Relaxed point defects in Ag3Tl5Na2Mg2Hg2S14 (C222)

Each is one defect in a periodic cell, named by the atoms that it adds and removes. Nearby atoms may have rearranged, and its site needn't be the most stable one. Unless it was free, the lattice is the bulk crystal's, which may come from another functional.

One Tl vacancy (Ag12Hg8Mg8Na8S56Tl19), relaxed in r2SCAN:
111
Lattice="0 0 -12.1625 0 11.694 6.0812 20.3291 -8.7705 -12.1625" pbc="T T T"
Tl 20.224 -5.94 -21.136
S 15.786 -4.211 -19.881
S 19.013 -1.571 -19.812
S 18.586 -7.282 -19.677
Ag 20.25 -8.665 -18.382
Na 17.19 -0.209 -18.387
Ag 14.307 -2.907 -18.252
Na 17.19 -5.623 -18.11
Ag 20.241 2.808 -18.128
S 18.582 1.443 -16.811
S 12.948 -4.449 -16.742
S 19.014 -4.269 -16.678
S 15.799 -1.629 -16.612
Tl 20.222 0.091 -15.365
Tl 14.438 -5.851 -15.16
Hg 11.549 -2.954 -15.167
Hg 8.698 -0.004 -15.213
Tl 14.39 -0.041 -15.193
Tl 17.246 2.924 -15.199
Tl 17.46 -2.914 -15.128
S 19.031 -7.358 -13.704
S 15.868 -4.319 -13.685
S 19.03 -1.479 -13.684
S 15.752 1.513 -13.694
S 12.945 4.445 -13.655
S 7.285 -1.515 -13.634
S 12.915 -1.428 -13.613
S 10.153 1.473 -13.646
Mg 8.826 3.01 -12.27
Mg 8.688 -2.921 -12.175
Ag 14.375 -2.934 -12.156
Mg 11.515 0.01 -12.196
Na 17.393 0.033 -12.172
Mg 11.588 5.849 -12.161
Na 17.41 -5.883 -12.15
Ag 6.026 0.039 -12.067
Ag 14.343 2.958 -12.121
Na 2.802 2.515 -11.843
S 10.16 -1.503 -10.796
S 7.618 1.518 -10.772
S 10.148 4.431 -10.761
S 12.9 -4.43 -10.709
S 12.874 1.421 -10.701
S 7.31 7.313 -10.689
S 19.031 -4.356 -10.636
S 15.841 -1.517 -10.632
S 19.038 1.506 -10.64
S 4.417 4.349 -10.614
S 15.843 4.294 -10.56
S 4.705 -0.709 -9.889
S 1.264 0.691 -9.897
Tl 6.044 2.846 -9.291
Tl 17.449 -2.919 -9.202
Tl 14.4 0.022 -9.171
Tl 5.83 8.773 -9.18
Tl 14.397 -5.811 -9.142
Hg 11.556 -2.934 -9.105
Hg 8.968 0.006 -9.12
Tl 17.494 2.922 -9.137
Hg 11.542 2.975 -9.136
Hg 8.718 5.831 -9.102
Tl 2.946 5.864 -9.116
S 4.696 0.706 -8.369
S 15.846 1.553 -7.708
S 12.914 -1.373 -7.572
S 1.567 4.305 -7.604
S 7.275 4.296 -7.558
S 4.416 7.335 -7.599
S 7.615 -1.517 -7.477
S 12.912 4.453 -7.541
S 10.09 7.296 -7.483
S 10.169 1.515 -7.45
Na 3.247 2.552 -6.353
Ag 6.017 -0.035 -6.194
Mg 11.532 -0.003 -6.06
Mg 8.691 2.921 -6.067
Ag 14.367 2.89 -6.138
Ag 0.222 5.845 -6.091
Mg 11.508 5.85 -6.08
Ag 5.834 5.85 -6.084
Mg 8.826 -3.011 -5.986
Na 3.243 9.14 -5.807
S 10.11 4.385 -4.679
S 10.159 -1.471 -4.62
S 4.464 -1.339 -4.603
S 1.491 1.404 -4.63
S 12.959 1.391 -4.624
S 7.281 1.511 -4.619
S 15.762 4.333 -4.554
S 4.419 4.36 -4.57
S 1.562 7.381 -4.563
S 7.282 7.39 -4.602
Tl 0.105 2.935 -3.074
Hg 11.584 2.93 -3.088
Tl 2.945 5.827 -3.051
Hg 8.744 5.86 -3.063
Tl 2.929 0.003 -3.042
Tl 5.835 2.923 -2.991
Tl 6.046 8.845 -2.879
S 1.271 10.998 -2.277
S 4.413 7.35 -1.554
S 4.466 1.345 -1.483
S 1.586 4.308 -1.475
S 7.314 4.384 -1.483
S 10.166 7.276 -1.412
Na 2.799 9.178 -0.319
Ag 0.176 5.845 -0.007
Ag 5.783 5.848 -0.008
S 1.586 7.379 1.472
Tl 0.106 8.757 3.066
S 1.494 10.287 4.623
